Relaxed crystal structures

Mo3CoP4 (R-3m), relaxed in r2SCAN+rVV10:
{"group": "R-3m", "cell": {"a": 3.22, "c": 38.157}, "sites": [["Mo", "3a", 0, 0, 0], ["Mo", "6c", 0, 0, 0.0832], ["Co", "3b", 0, 0, 0.5], ["P", "6c", 0, 0, 0.2075], ["P", "6c", 0, 0, 0.291]]}

Mo3CoP4 (P63/mmc), relaxed in r2SCAN+rVV10:
{"group": "P6_3/mmc", "cell": {"a": 3.255, "c": 23.819}, "sites": [["Co", "2a", 0, 0, 0], ["Mo", "2b", 0, 0, 0.25], ["Mo", "4e", 0, 0, 0.1168], ["P", "4f", "1/3", "2/3", 0.0512], ["P", "4f", "1/3", "2/3", 0.1839]]}

Mo3CoP4 (Pm), relaxed in r2SCAN+rVV10:
{"group": "Pm", "cell": {"a": 5.561, "b": 3.235, "c": 6.162, "beta": 89.85}, "sites": [["Co", "1a", 0.01, 0, 0.19], ["Mo", "1b", 0.4989, 0.5, 0.6847], ["Mo", "1b", 0.9914, 0.5, 0.789], ["Mo", "1a", 0.5118, 0, 0.3024], ["P", "1a", 0.1854, 0, 0.5535], ["P", "1b", 0.2957, 0.5, 0.0637], ["P", "1b", 0.8266, 0.5, 0.4077], ["P", "1a", 0.6912, 0, 0.935]]}

Mo3CoP4 (Pnnm), relaxed in r2SCAN+rVV10:
{"group": "Pnnm", "cell": {"a": 12.246, "b": 5.643, "c": 3.263}, "sites": [["Co", "2a", 0, 0, 0], ["Mo", "2d", 0, 0.5, 0.5], ["Mo", "4g", 0.2478, 0.9989, 0], ["P", "4g", 0.1246, 0.3286, 0], ["P", "4g", 0.3786, 0.3376, 0]]}

Mo3CoP4 (P-6m2), relaxed in r2SCAN+rVV10:
{"group": "P-6m2", "cell": {"a": 3.249, "c": 11.936}, "sites": [["Co", "1a", 0, 0, 0], ["Mo", "1b", 0, 0, 0.5], ["Mo", "2g", 0, 0, 0.2341], ["P", "2h", "1/3", "2/3", 0.1034], ["P", "2h", "1/3", "2/3", 0.3683]]}

Mo3CoP4 (P-6m2), relaxed in r2SCAN+rVV10:
{"group": "P-6m2", "cell": {"a": 3.254, "c": 119.119}, "sites": [["Mo", "1a", 0, 0, 0], ["Mo", "1b", 0, 0, 0.5], ["Co", "2g", 0, 0, 0.0234], ["Co", "2g", 0, 0, 0.0703], ["Co", "2g", 0, 0, 0.1172], ["Co", "2g", 0, 0, 0.1641], ["Co", "2g", 0, 0, 0.2109], ["Mo", "2g", 0, 0, 0.0469], ["Mo", "2g", 0, 0, 0.0937], ["Mo", "2g", 0, 0, 0.1406], ["Mo", "2g", 0, 0, 0.1875], ["Mo", "2g", 0, 0, 0.2343], ["Mo", "2g", 0, 0, 0.261], ["Mo", "2g", 0, 0, 0.2875], ["Mo", "2g", 0, 0, 0.3141], ["Mo", "2g", 0, 0, 0.3406], ["Mo", "2g", 0, 0, 0.3672], ["Mo", "2g", 0, 0, 0.3938], ["Mo", "2g", 0, 0, 0.4203], ["Mo", "2g", 0, 0, 0.4469], ["Mo", "2g", 0, 0, 0.4734], ["P", "2h", "1/3", "2/3", 0.0133], ["P", "2i", "2/3", "1/3", 0.0336], ["P", "2i", "2/3", "1/3", 0.0601], ["P", "2h", "1/3", "2/3", 0.0805], ["P", "2h", "1/3", "2/3", 0.107], ["P", "2i", "2/3", "1/3", 0.1274], ["P", "2i", "2/3", "1/3", 0.1539], ["P", "2h", "1/3", "2/3", 0.1742], ["P", "2h", "1/3", "2/3", 0.2007], ["P", "2i", "2/3", "1/3", 0.2211], ["P", "2i", "2/3", "1/3", 0.2477], ["P", "2i", "2/3", "1/3", 0.2742], ["P", "2i", "2/3", "1/3", 0.3008], ["P", "2i", "2/3", "1/3", 0.3274], ["P", "2i", "2/3", "1/3", 0.3539], ["P", "2i", "2/3", "1/3", 0.3805], ["P", "2i", "2/3", "1/3", 0.407], ["P", "2i", "2/3", "1/3", 0.4336], ["P", "2i", "2/3", "1/3", 0.4602], ["P", "2i", "2/3", "1/3", 0.4867]]}

Mo3CoP4 (P-6m2), relaxed in r2SCAN+rVV10:
{"group": "P-6m2", "cell": {"a": 3.255, "c": 23.821}, "sites": [["P", "1c", "1/3", "2/3", 0], ["Mo", "2g", 0, 0, 0.0669], ["P", "2h", "1/3", "2/3", 0.1324], ["Co", "2g", 0, 0, 0.1836], ["P", "2i", "2/3", "1/3", 0.2345], ["Mo", "2g", 0, 0, 0.3003], ["P", "2i", "2/3", "1/3", 0.3674], ["Mo", "2g", 0, 0, 0.4336], ["P", "1f", "2/3", "1/3", 0.5]]}

Mo3CoP4 (Pmn21), relaxed in r2SCAN+rVV10:
{"group": "Pmn2_1", "cell": {"a": 3.248, "b": 23.922, "c": 5.615}, "sites": [["P", "2a", 0, 0.0087, 0.6667], ["Co", "2a", 0, 0.051, 0.0262], ["Co", "2a", 0, 0.9485, 0.9672], ["P", "2a", 0, 0.1078, 0.3319], ["P", "2a", 0, 0.901, 0.3317], ["Mo", "2a", 0, 0.1682, -0.0068], ["Mo", "2a", 0, 0.8313, 0.006], ["P", "2a", 0, 0.2353, 0.3319], ["P", "2a", 0, 0.7643, 0.3352], ["Mo", "2a", 0, 0.3013, 0.0005], ["Mo", "2a", 0, 0.6988, -0.0004], ["P", "2a", 0, 0.3674, 0.3339], ["P", "2a", 0, 0.6324, 0.3333], ["Mo", "2a", 0, 0.4337, 0.0004], ["Mo", "2a", 0, 0.5663, -0.0001], ["P", "2a", 0, 0.5001, 0.3335]]}
